Relaxed structures from a DFT study of the coincidence interface of Rh(111) with O-terminated α-quartz SiO2(0001)

They can include metastable forms and reference structures, such as a clean host or a free molecule. Learned potentials proposed many of the starting structures, and made any amorphous part.

A periodic cell (O48Rh93Si20), relaxed in r2SCAN with the first 25 atoms held:
161
Lattice="9.4058 2.3273 0 -6.7184 6.982 0 1.2485 0.1723 25.9086" pbc="T T T"
Rh -4.231 6.27 0.704
Rh 2.466 3.974 0.879
Rh -1.503 1.631 0.974
Rh 3.873 1.636 0.96
Rh 6.523 1.614 0.982
Rh -2.903 3.893 1.01
Rh -0.187 3.971 0.99
Rh 5.155 3.983 0.969
Rh -1.575 6.22 0.964
Rh 1.085 6.289 1.003
Rh 3.784 6.272 0.979
Rh 2.47 8.66 0.962
Rh 1.183 1.702 1.082
Si -1.368 5.138 24.112
Si 3.538 5.823 24.115
Si 6.759 2.801 24.164
Si 2.086 1.313 24.261
O 3.373 4.377 24.799
O 6.399 4.162 24.926
O -1.417 3.805 24.997
O -1.533 6.417 25.141
O -4.511 6.906 25.136
O 6.554 1.607 25.267
O 1.36 2.375 25.297
O 3.611 6.901 25.367
Rh 2.508 0.872 3.094
Rh 3.824 3.203 3.083
Rh 6.519 3.213 3.086
Rh -2.922 5.526 3.099
Rh -0.219 5.52 3.079
Rh 5.14 5.528 3.096
Rh 1.154 7.865 3.095
Rh 3.845 7.861 3.105
Rh -0.194 0.855 3.151
Rh -1.563 3.204 3.151
Rh 1.157 3.21 3.158
Rh 2.479 5.522 3.16
Rh -1.544 7.84 3.165
Rh -0.2 2.41 5.307
Rh 2.489 2.409 5.297
Rh 5.178 2.406 5.319
Rh 7.858 2.402 5.285
Rh -4.239 4.75 5.28
Rh -1.559 4.729 5.318
Rh 1.137 4.744 5.312
Rh 3.83 4.734 5.304
Rh 6.52 4.728 5.309
Rh -5.576 7.064 5.297
Rh -2.881 7.062 5.329
Rh -0.206 7.056 5.299
Rh 2.484 7.058 5.329
Rh 1.146 1.638 7.499
Rh 3.829 1.637 7.507
Rh 6.515 1.639 7.498
Rh -2.9 3.96 7.49
Rh -0.203 3.967 7.488
Rh 2.488 3.965 7.497
Rh 5.171 3.963 7.496
Rh 7.864 3.958 7.496
Rh -4.237 6.292 7.502
Rh -1.545 6.289 7.5
Rh 1.151 6.298 7.502
Rh 3.828 6.292 7.504
Rh 2.489 8.618 7.499
Rh -0.199 0.865 9.692
Rh 2.471 0.868 9.697
Rh -1.532 3.185 9.673
Rh 1.141 3.202 9.686
Rh 3.821 3.198 9.702
Rh 6.524 3.19 9.696
Rh -2.897 5.517 9.68
Rh -0.186 5.527 9.665
Rh 2.491 5.522 9.725
Rh 5.177 5.523 9.678
Rh -1.547 7.845 9.699
Rh 3.82 7.843 9.703
Rh 1.154 7.852 9.693
Rh -0.214 2.396 11.847
Rh 5.174 2.423 11.83
Rh -1.582 4.713 11.823
Rh -2.913 7.064 11.84
Rh -0.2 7.056 11.837
Rh 2.481 2.411 11.902
Rh 7.86 2.384 11.92
Rh 1.168 4.74 11.906
Rh 3.799 4.738 11.898
Rh 6.508 4.716 11.882
Rh -5.58 7.054 11.931
Rh 5.156 7.073 11.856
Rh 2.484 7.055 11.96
Rh -0.246 4.029 13.923
Rh -1.568 6.25 13.918
Rh 3.831 1.61 13.956
Rh 1.157 1.666 14.028
Rh 6.487 1.654 14.007
Rh -2.877 3.97 13.976
Rh 5.186 3.965 13.972
Rh 7.834 3.942 14.083
Rh -4.222 6.333 14.13
Rh 1.085 6.348 14.094
Rh 3.857 6.334 14.058
Rh 2.515 8.621 14.083
Rh 2.451 4.042 14.263
O 4.048 3.695 15.721
O 5.477 6.007 15.705
O 5.104 1.382 15.767
Rh 0.042 2.841 16.017
O 7.952 3.831 16.148
O 2.753 8.557 16.074
O 1.576 4.08 16.186
O 0.422 6.533 16.155
O -3.673 6.235 16.366
Rh -1.625 6.496 16.383
Si 4.437 2.535 16.767
Si -3.591 4.691 16.901
Si 8.878 2.735 16.971
Si 1.262 5.451 17.015
O -1.954 4.668 17.378
O 2.656 6.077 17.471
O 0.641 1.421 17.624
O 3.258 1.82 17.618
O 5.559 3.097 17.773
O 8.028 2.211 18.228
O 5.082 6.525 18.246
O 0.424 4.986 18.34
Si 1.988 1.476 18.553
Si -1.08 4.642 18.803
Si 3.604 6.117 18.761
Si 6.577 2.484 18.865
O -4.705 7.046 19.342
O -0.72 8.036 19.306
O -1.245 3.16 19.38
O 3.532 4.695 19.51
O 1.872 2.643 19.653
O 3.126 7.266 19.774
O -1.566 5.711 19.909
O 6.661 3.481 20.12
Si 2.615 3.799 20.502
Si 3.83 8.547 20.452
Si 7.307 4.867 20.62
Si -1.036 7.101 20.577
O 6.146 5.894 21.021
O 9.334 2.423 21.074
O 1.45 4.638 21.219
O 0.294 6.923 21.472
O -2.204 7.77 21.454
O 3.594 3.216 21.624
O 4.811 8.069 21.625
O 8.295 4.645 21.878
Si 5.697 6.872 22.227
Si 1.066 5.768 22.308
Si 4.366 2.07 22.439
Si 9.109 3.339 22.389
O 1.181 1.334 22.928
O 5.82 2.595 22.863
O -2.445 5.237 22.927
O 2.375 6.3 23.075
O 4.904 5.975 23.281
O 0.087 5.182 23.424
O 8.279 2.661 23.59
O 3.574 1.658 23.773

A periodic cell (O48Rh93Si20), relaxed in r2SCAN with the first 25 atoms held:
161
Lattice="9.4058 2.3273 0 -6.7184 6.982 0 1.2485 0.1723 25.9086" pbc="T T T"
Rh -4.231 6.27 0.704
Rh 2.466 3.974 0.879
Rh -1.503 1.631 0.974
Rh 3.873 1.636 0.96
Rh 6.523 1.614 0.982
Rh -2.903 3.893 1.01
Rh -0.187 3.971 0.99
Rh 5.155 3.983 0.969
Rh -1.575 6.22 0.964
Rh 1.085 6.289 1.003
Rh 3.784 6.272 0.979
Rh 2.47 8.66 0.962
Rh 1.183 1.702 1.082
Si -1.368 5.138 24.112
Si 3.538 5.823 24.115
Si 6.759 2.801 24.164
Si 2.086 1.313 24.261
O 3.373 4.377 24.799
O 6.399 4.162 24.926
O -1.417 3.805 24.997
O -1.533 6.417 25.141
O -4.511 6.906 25.136
O 6.554 1.607 25.267
O 1.36 2.375 25.297
O 3.611 6.901 25.367
Rh 2.512 0.871 3.095
Rh -1.558 3.204 3.15
Rh 3.829 3.202 3.082
Rh 6.524 3.213 3.083
Rh -2.918 5.525 3.1
Rh -0.214 5.519 3.079
Rh 5.144 5.528 3.094
Rh 1.157 7.866 3.095
Rh 3.847 7.862 3.106
Rh -0.189 0.856 3.154
Rh 1.163 3.211 3.157
Rh 2.482 5.523 3.159
Rh -1.54 7.837 3.162
Rh -0.192 2.412 5.311
Rh 2.496 2.409 5.299
Rh 5.188 2.406 5.31
Rh 7.867 2.405 5.283
Rh -4.231 4.749 5.278
Rh -1.55 4.73 5.318
Rh 1.145 4.744 5.314
Rh 3.836 4.731 5.296
Rh 6.526 4.732 5.297
Rh -5.566 7.063 5.3
Rh -2.87 7.063 5.33
Rh -0.196 7.057 5.298
Rh 2.492 7.059 5.333
Rh 1.157 1.642 7.497
Rh 3.846 1.638 7.503
Rh 6.534 1.64 7.487
Rh -2.885 3.963 7.488
Rh -0.188 3.969 7.496
Rh 2.5 3.965 7.499
Rh 5.185 3.959 7.479
Rh 7.869 3.963 7.495
Rh -4.224 6.291 7.497
Rh -1.526 6.29 7.503
Rh 1.163 6.298 7.507
Rh 3.837 6.288 7.498
Rh 2.498 8.622 7.502
Rh 5.192 5.502 9.639
Rh -0.189 0.873 9.686
Rh 2.499 0.868 9.678
Rh -1.53 3.201 9.676
Rh 1.154 3.204 9.696
Rh 3.842 3.195 9.697
Rh 6.544 3.193 9.684
Rh -2.862 5.51 9.685
Rh -0.172 5.527 9.684
Rh 2.5 5.514 9.742
Rh -1.516 7.848 9.694
Rh 3.839 7.837 9.694
Rh 1.168 7.85 9.698
Rh -0.229 2.408 11.85
Rh 5.194 2.424 11.837
Rh 5.18 7.027 11.791
Rh -5.581 7.069 11.817
Rh -2.857 7.072 11.818
Rh 2.525 2.413 11.882
Rh 7.865 2.398 11.931
Rh -1.509 4.709 11.895
Rh 1.185 4.742 11.94
Rh 3.82 4.736 11.896
Rh 6.52 4.718 11.896
Rh -0.181 7.066 11.859
Rh 2.497 7.069 11.966
Rh -4.156 6.243 13.846
Rh 1.146 1.731 13.925
Rh 6.492 1.684 14.033
Rh -2.855 3.98 13.99
Rh 5.17 3.975 13.995
Rh -1.532 6.258 13.994
Rh 3.888 6.362 14.048
Rh 3.8 1.569 14.075
Rh -0.158 3.982 14.071
Rh 7.873 3.994 14.077
Rh 1.114 6.399 14.103
Rh 2.489 8.648 14.11
Rh 2.497 4.05 14.269
O 5.502 6.243 15.734
Rh 1.948 0.432 15.795
O 4.015 3.751 15.782
O 5.111 1.422 15.873
O 1.195 4.066 15.879
O 7.928 4.052 16.072
O 0.478 6.59 16.171
O 2.837 8.841 16.159
Rh -1.548 6.514 16.506
Si 4.457 2.613 16.84
Si 1.259 5.348 16.893
Si 8.869 3.133 16.967
O -3.508 6.31 17.009
Si -3.475 4.673 17.074
O 2.729 5.862 17.333
O -1.83 4.599 17.412
O 0.772 1.628 17.557
O 3.316 1.963 17.795
O 5.599 3.202 17.802
O 8.106 2.516 18.241
O 0.55 4.908 18.3
O 5.127 6.368 18.307
Si 1.982 1.575 18.643
Si 3.585 6.052 18.691
Si -0.94 4.612 18.819
Si 6.636 2.593 18.877
O -0.555 8.086 19.265
O -4.786 7.113 19.363
O -1.148 3.16 19.457
O 3.502 4.698 19.551
O 3.075 7.293 19.591
O 1.826 2.66 19.807
O -1.421 5.753 19.865
O 6.65 3.529 20.179
Si 3.763 8.521 20.393
Si -0.969 7.173 20.531
Si 2.591 3.848 20.575
Si 7.357 4.889 20.669
O 6.218 5.938 21.045
O 9.272 2.347 21.098
O 1.424 4.726 21.228
O -2.187 7.867 21.335
O 0.289 7.015 21.532
O 4.755 8.008 21.548
O 3.569 3.295 21.715
O 8.324 4.624 21.932
Si 5.689 6.893 22.226
Si 1.051 5.834 22.333
Si 4.364 2.091 22.422
Si 9.109 3.289 22.404
O 1.187 1.279 22.927
O 5.82 2.593 22.868
O -2.482 5.29 22.956
O 2.367 6.334 23.105
O 4.898 5.98 23.272
O 0.078 5.197 23.424
O 8.283 2.634 23.619
O 3.577 1.621 23.743

A slab (O48Rh92Si20), relaxed in r2SCAN with the first 25 atoms held:
160
Lattice="9.4058 2.3273 0 -6.7184 6.982 0 0 0 39.6083" pbc="T T F"
Si -1.368 5.138 14.92
Si 3.538 5.823 14.924
Si 6.759 2.801 14.972
Si 2.086 1.313 15.07
O 3.373 4.377 15.607
O 6.399 4.162 15.734
O -1.417 3.805 15.805
O -1.533 6.417 15.95
O -4.511 6.906 15.945
O 1.36 2.375 16.106
O -0.164 8.589 16.075
O 3.611 6.901 16.176
Rh -2.983 6.443 17.421
Rh 3.714 4.147 17.596
Rh -0.254 1.803 17.691
Rh 5.121 1.808 17.677
Rh -1.655 4.065 17.727
Rh 1.062 4.144 17.707
Rh 6.403 4.155 17.686
Rh -0.327 6.392 17.682
Rh 5.032 6.444 17.696
Rh -5.687 6.505 17.679
Rh 2.333 6.461 17.72
Rh 1.053 8.769 17.699
Rh 2.431 1.874 17.799
O -1.006 1.522 6.286
O 3.76 2.563 6.283
O -4.149 4.894 6.301
O 0.378 6.111 6.261
O 3.198 3.736 7.228
O -1.517 2.644 7.321
O -4.702 6.043 7.279
O -0.066 7.272 7.287
Si -0.59 1.414 7.848
Si 0.857 6.036 7.804
Si 4.126 2.558 7.86
Si -3.803 4.828 7.88
O 0.897 1.686 8.348
O 2.368 6.275 8.251
O 5.584 2.907 8.398
O -2.353 5.136 8.457
O 8.156 2.641 8.827
O 3.456 1.509 8.884
O 0.228 5.001 8.865
O 4.896 6.103 8.877
Si 1.97 1.362 9.504
Si 6.691 2.544 9.509
Si 3.393 5.959 9.452
Si -1.22 4.814 9.552
O -1.295 3.297 10.113
O 3.216 4.477 10.077
O -4.935 6.849 10.08
O -0.268 8.047 10.096
O 1.786 2.399 10.738
O 6.607 3.579 10.747
O 3.125 7.009 10.654
O -1.406 5.822 10.803
Si -2.098 2.579 11.329
Si 2.478 3.736 11.322
Si -5.678 6.041 11.272
Si -0.884 7.244 11.36
O -3.244 3.575 11.844
O 2.532 9.227 11.927
O 1.358 4.684 11.982
O -2.123 8.008 12.062
O -4.618 5.712 12.433
O 0.301 7.034 12.44
O 3.555 3.381 12.47
O -1.087 2.245 12.552
Si -3.703 4.543 13.044
Si 1.046 5.782 13.129
Si -0.312 0.956 13.159
Si 4.353 2.175 13.187
O 1.147 1.295 13.749
O 5.796 2.665 13.684
O -2.452 5.267 13.747
O 2.384 6.27 13.88
O 4.922 5.984 14.122
O 0.097 5.159 14.258
O 8.266 2.673 14.402
O 3.553 1.639 14.488
Rh 3.756 1.039 19.816
Rh -3.015 3.373 19.82
Rh 5.073 3.373 19.805
Rh 7.77 3.382 19.808
Rh -4.314 5.701 19.833
Rh -1.672 5.694 19.822
Rh 1.03 5.689 19.805
Rh 2.403 8.036 19.82
Rh 1.055 1.027 19.879
Rh -0.315 3.373 19.877
Rh 2.403 3.378 19.883
Rh 3.726 5.69 19.883
Rh -0.296 8.008 19.888
Rh -1.639 2.571 22.038
Rh 3.738 2.572 22.02
Rh 6.426 2.574 22.046
Rh 9.105 2.57 22.018
Rh -2.987 4.915 22.014
Rh 2.388 4.908 22.043
Rh 5.078 4.9 22.026
Rh -4.328 7.228 22.029
Rh 1.04 7.224 22.036
Rh 1.047 2.577 22.05
Rh -0.309 4.898 22.052
Rh -1.63 7.23 22.054
Rh 3.731 7.226 22.058
Rh -0.297 1.798 24.234
Rh 2.397 1.796 24.239
Rh 5.076 1.795 24.242
Rh -1.649 4.128 24.235
Rh 1.044 4.128 24.237
Rh 3.736 4.12 24.225
Rh 6.418 4.127 24.227
Rh -5.671 6.453 24.232
Rh -2.985 6.452 24.234
Rh -0.3 6.452 24.246
Rh 2.391 6.455 24.236
Rh 5.077 6.453 24.235
Rh 1.044 8.782 24.237
Rh 1.04 1.029 26.431
Rh 3.732 1.024 26.442
Rh -2.985 3.348 26.425
Rh -0.295 3.348 26.444
Rh 2.383 3.36 26.431
Rh 5.074 3.352 26.435
Rh 7.765 3.354 26.435
Rh -4.331 5.678 26.441
Rh -1.637 5.678 26.446
Rh 1.045 5.684 26.437
Rh 3.734 5.68 26.445
Rh 2.396 8.012 26.431
Rh -0.296 8.011 26.459
Rh -1.643 2.584 28.619
Rh 1.054 2.572 28.619
Rh 3.734 2.572 28.617
Rh 6.417 2.575 28.625
Rh 9.102 2.575 28.614
Rh -2.983 4.905 28.616
Rh -0.301 4.909 28.624
Rh 2.389 4.904 28.609
Rh 5.08 4.902 28.609
Rh -4.322 7.232 28.619
Rh -1.643 7.231 28.636
Rh 1.045 7.232 28.62
Rh 3.734 7.233 28.614
Rh -0.296 1.8 30.767
Rh 2.385 1.799 30.775
Rh 5.069 1.906 30.807
Rh -1.639 4.127 30.777
Rh 1.048 4.12 30.77
Rh 3.73 4.137 30.768
Rh 6.428 4.135 30.772
Rh -3.069 6.398 30.803
Rh -0.203 6.408 30.808
Rh 5.069 6.447 30.77
Rh -5.682 6.457 30.769
Rh 2.4 6.454 30.769
Rh 1.047 8.788 30.777
Rh -1.642 7.232 32.605

A slab (O48Rh92Si20, net moment 6.5 μB), relaxed in r2SCAN with the first 25 atoms held:
160
Lattice="9.4058 2.3273 0 -6.7184 6.982 0 0 0 39.6083" pbc="T T F"
Si -1.368 5.138 14.92
Si 3.538 5.823 14.924
Si 6.759 2.801 14.972
Si 2.086 1.313 15.07
O 3.373 4.377 15.607
O 6.399 4.162 15.734
O -1.417 3.805 15.805
O -1.533 6.417 15.95
O -4.511 6.906 15.945
O 1.36 2.375 16.106
O -0.164 8.589 16.075
O 3.611 6.901 16.176
Rh -2.983 6.443 17.421
Rh 3.714 4.147 17.596
Rh -0.254 1.803 17.691
Rh 5.121 1.808 17.677
Rh -1.655 4.065 17.727
Rh 1.062 4.144 17.707
Rh 6.403 4.155 17.686
Rh -0.327 6.392 17.682
Rh 5.032 6.444 17.696
Rh -5.687 6.505 17.679
Rh 2.333 6.461 17.72
Rh 1.053 8.769 17.699
Rh 2.431 1.874 17.799
O -1.008 1.522 6.286
O 3.76 2.568 6.283
O -4.147 4.896 6.301
O 0.378 6.109 6.261
O 3.199 3.74 7.23
O -1.519 2.643 7.321
O -4.701 6.045 7.28
O -0.067 7.27 7.287
Si -0.591 1.413 7.847
Si 0.858 6.035 7.804
Si 4.125 2.56 7.86
Si -3.802 4.829 7.881
O 0.896 1.687 8.347
O 2.367 6.277 8.252
O 5.584 2.907 8.397
O -2.352 5.136 8.458
O 8.156 2.641 8.827
O 3.455 1.51 8.884
O 0.229 5.001 8.867
O 4.897 6.104 8.877
Si 1.969 1.363 9.504
Si 6.691 2.544 9.509
Si 3.394 5.959 9.452
Si -1.22 4.814 9.553
O -1.295 3.297 10.113
O 3.216 4.478 10.076
O -4.936 6.85 10.08
O -0.269 8.047 10.095
O 1.786 2.4 10.737
O 6.606 3.579 10.747
O 3.126 7.009 10.654
O -1.405 5.822 10.804
Si -2.098 2.579 11.329
Si 2.478 3.737 11.321
Si -5.678 6.042 11.272
Si -0.883 7.244 11.36
O -3.244 3.575 11.844
O 2.532 9.227 11.928
O 1.358 4.684 11.982
O -2.123 8.008 12.062
O -4.617 5.713 12.432
O 0.302 7.034 12.44
O 3.555 3.381 12.469
O -1.087 2.245 12.552
Si -3.703 4.544 13.044
Si 1.047 5.782 13.129
Si -0.313 0.956 13.159
Si 4.353 2.175 13.186
O 1.147 1.295 13.749
O 5.796 2.665 13.684
O -2.452 5.267 13.747
O 2.384 6.27 13.88
O 4.922 5.985 14.121
O 0.097 5.159 14.257
O 8.266 2.673 14.403
O 3.553 1.639 14.488
Rh 3.756 1.038 19.816
Rh -3.015 3.372 19.82
Rh 5.072 3.372 19.805
Rh 7.769 3.382 19.808
Rh -4.315 5.701 19.833
Rh -1.672 5.694 19.822
Rh 1.029 5.689 19.805
Rh 2.402 8.036 19.82
Rh 1.055 1.026 19.879
Rh -0.315 3.372 19.877
Rh 2.403 3.377 19.883
Rh 3.726 5.69 19.883
Rh -0.296 8.008 19.888
Rh -1.64 2.57 22.038
Rh 3.737 2.571 22.021
Rh 6.425 2.574 22.046
Rh 9.104 2.569 22.018
Rh -2.988 4.914 22.014
Rh 2.387 4.907 22.043
Rh 5.077 4.899 22.026
Rh -4.328 7.227 22.029
Rh 1.04 7.223 22.037
Rh 1.047 2.576 22.05
Rh -0.309 4.898 22.052
Rh -1.631 7.229 22.054
Rh 3.731 7.225 22.058
Rh -0.298 1.797 24.235
Rh 2.396 1.795 24.238
Rh 5.075 1.794 24.242
Rh -1.65 4.127 24.234
Rh 1.043 4.127 24.238
Rh 3.735 4.119 24.226
Rh 6.417 4.126 24.228
Rh -5.672 6.452 24.233
Rh -2.986 6.451 24.234
Rh -0.301 6.451 24.246
Rh 2.39 6.454 24.236
Rh 5.076 6.451 24.235
Rh 1.043 8.781 24.237
Rh 1.039 1.028 26.43
Rh 3.73 1.023 26.44
Rh -2.986 3.347 26.425
Rh -0.298 3.346 26.443
Rh 5.072 3.35 26.435
Rh 2.382 3.358 26.431
Rh 7.764 3.353 26.433
Rh -4.332 5.677 26.442
Rh -1.638 5.676 26.445
Rh 1.044 5.683 26.437
Rh 3.732 5.678 26.445
Rh 2.395 8.011 26.43
Rh -0.296 8.01 26.458
Rh -1.645 2.583 28.621
Rh 1.053 2.571 28.62
Rh 3.732 2.57 28.618
Rh 6.416 2.575 28.626
Rh 9.1 2.574 28.616
Rh -2.984 4.904 28.617
Rh -0.302 4.907 28.624
Rh 2.388 4.903 28.611
Rh 5.078 4.901 28.612
Rh -4.324 7.23 28.62
Rh -1.644 7.229 28.639
Rh 1.043 7.231 28.621
Rh 3.733 7.231 28.616
Rh -0.298 1.799 30.77
Rh 2.382 1.798 30.778
Rh 5.07 1.9 30.807
Rh -1.64 4.125 30.78
Rh 1.049 4.116 30.773
Rh 3.725 4.135 30.772
Rh 6.428 4.136 30.775
Rh -3.069 6.399 30.804
Rh -0.209 6.408 30.809
Rh 5.07 6.443 30.773
Rh -5.686 6.455 30.772
Rh 2.4 6.455 30.773
Rh 1.046 8.788 30.78
Rh -1.645 7.23 32.622

A slab (O48Rh92Si20), relaxed in r2SCAN with the first 25 atoms held:
160
Lattice="9.4058 2.3273 0 -6.7184 6.982 0 0 0 36.9532" pbc="T T F"
Si 6.759 2.801 16.713
Si -1.368 5.138 16.661
Si 3.538 5.823 16.665
Si 2.086 1.313 16.811
O 3.373 4.377 17.349
O -1.417 3.805 17.547
O 6.399 4.162 17.475
O -1.533 6.417 17.691
O -4.511 6.906 17.686
O 1.36 2.375 17.847
O -0.164 8.589 17.816
O 3.611 6.901 17.917
Rh -2.983 6.443 19.162
Rh 3.714 4.147 19.338
Rh -0.254 1.803 19.432
Rh 5.121 1.808 19.418
Rh 1.062 4.144 19.448
Rh 6.403 4.155 19.427
Rh -0.327 6.392 19.423
Rh 5.032 6.444 19.438
Rh -5.687 6.505 19.42
Rh 1.053 8.769 19.44
Rh 2.431 1.874 19.54
Rh -1.655 4.065 19.468
Rh 2.333 6.461 19.461
Rh -1.589 6.2 6.377
Rh 3.735 1.541 6.503
Rh 5.026 3.946 6.546
Rh -2.904 3.965 6.528
Rh -1.634 1.717 6.736
Rh 6.495 1.756 6.715
Rh -4.229 6.259 6.809
Rh 1.037 6.428 6.834
Rh 2.363 8.555 6.804
Rh 1.065 1.579 6.869
Rh -0.214 3.968 6.878
Rh 3.751 6.345 6.888
Rh 2.412 3.88 7.12
O 4.951 1.418 8.131
O 5.454 6.019 8.176
O 0.404 0.264 8.31
O 4.045 3.801 8.328
O 0.987 4.131 8.536
O -1.609 1.979 8.668
O -3.724 6.223 8.8
Rh -1.698 6.55 8.838
O 0.343 6.704 8.751
Si 4.402 2.535 9.281
Si -0.513 1.081 9.429
Si -3.602 4.684 9.398
Si 1.097 5.458 9.497
O -2.021 4.773 9.946
O 2.588 5.908 9.894
O 3.219 1.86 10.136
O 5.597 2.965 10.237
O 0.602 1.89 10.272
O 8.15 2.413 10.483
O 4.989 6.522 10.682
O 0.366 5.073 10.888
Si 1.937 1.601 11.117
Si 3.514 6.101 11.205
Si 6.74 2.475 11.27
Si -1.127 4.726 11.361
O -4.829 7.088 11.749
O -0.391 7.992 11.788
O -1.262 3.253 11.941
O 3.53 4.726 12.034
O 3.033 7.3 12.159
O 2.003 2.624 12.347
O -1.598 5.831 12.439
O 6.747 3.484 12.524
Si -5.613 6.209 12.885
Si -2.079 2.527 13.14
Si 2.643 3.885 13.104
Si -0.981 7.207 13.077
O 9.326 2.367 13.614
O -3.262 3.502 13.586
O 1.434 4.745 13.714
O -2.181 8.011 13.793
O -4.567 5.693 13.99
O 0.223 6.978 14.121
O 3.603 3.419 14.297
O -1.088 2.275 14.386
Si -3.704 4.551 14.736
Si -0.293 0.969 14.925
Si 1.042 5.802 14.876
Si 4.362 2.162 14.957
O 5.828 2.619 15.407
O 1.176 1.296 15.477
O -2.449 5.259 15.457
O 2.358 6.31 15.643
O 4.886 6.035 15.815
O 0.087 5.144 15.972
O 8.274 2.643 16.131
O 3.566 1.625 16.247
Rh 5.072 3.373 21.545
Rh 7.77 3.383 21.549
Rh 1.029 5.69 21.544
Rh 1.054 1.027 21.62
Rh 3.756 1.038 21.556
Rh -3.015 3.372 21.561
Rh -0.313 3.372 21.619
Rh 2.403 3.378 21.626
Rh -4.314 5.701 21.573
Rh -1.671 5.693 21.563
Rh 3.725 5.69 21.625
Rh -0.295 8.008 21.632
Rh 2.403 8.036 21.561
Rh -1.638 2.57 23.779
Rh 1.048 2.577 23.792
Rh 3.739 2.573 23.761
Rh 6.427 2.574 23.786
Rh 9.106 2.57 23.76
Rh -2.989 4.915 23.755
Rh -0.31 4.896 23.792
Rh 2.389 4.908 23.787
Rh 5.077 4.9 23.769
Rh -4.327 7.229 23.77
Rh -1.63 7.23 23.795
Rh 1.041 7.223 23.778
Rh 3.733 7.226 23.8
Rh -0.298 1.8 25.987
Rh 2.393 1.798 25.988
Rh 5.078 1.796 25.993
Rh -1.645 4.125 25.985
Rh 1.041 4.128 25.993
Rh 3.734 4.123 25.981
Rh 6.418 4.126 25.98
Rh -2.986 6.449 25.984
Rh -5.671 6.455 25.987
Rh -0.299 6.455 25.997
Rh 2.394 6.456 25.99
Rh 5.074 6.452 25.989
Rh 1.044 8.784 25.988
Rh 1.046 1.027 28.16
Rh 3.733 1.024 28.161
Rh -2.985 3.353 28.156
Rh -0.301 3.352 28.175
Rh 2.39 3.355 28.163
Rh 5.076 3.354 28.16
Rh 7.763 3.354 28.165
Rh -4.33 5.679 28.169
Rh -1.641 5.679 28.166
Rh 1.048 5.683 28.161
Rh 3.734 5.677 28.176
Rh -0.296 8.008 28.183
Rh 2.389 8.01 28.161
Rh -1.642 2.576 30.318
Rh 1.047 2.581 30.318
Rh 3.732 2.576 30.314
Rh 6.419 2.581 30.321
Rh 9.11 2.58 30.313
Rh -2.987 4.909 30.316
Rh -0.3 4.902 30.318
Rh 2.391 4.907 30.318
Rh 5.078 4.905 30.317
Rh -4.329 7.233 30.315
Rh -1.642 7.233 30.32
Rh 1.046 7.234 30.319
Rh 3.732 7.233 30.32
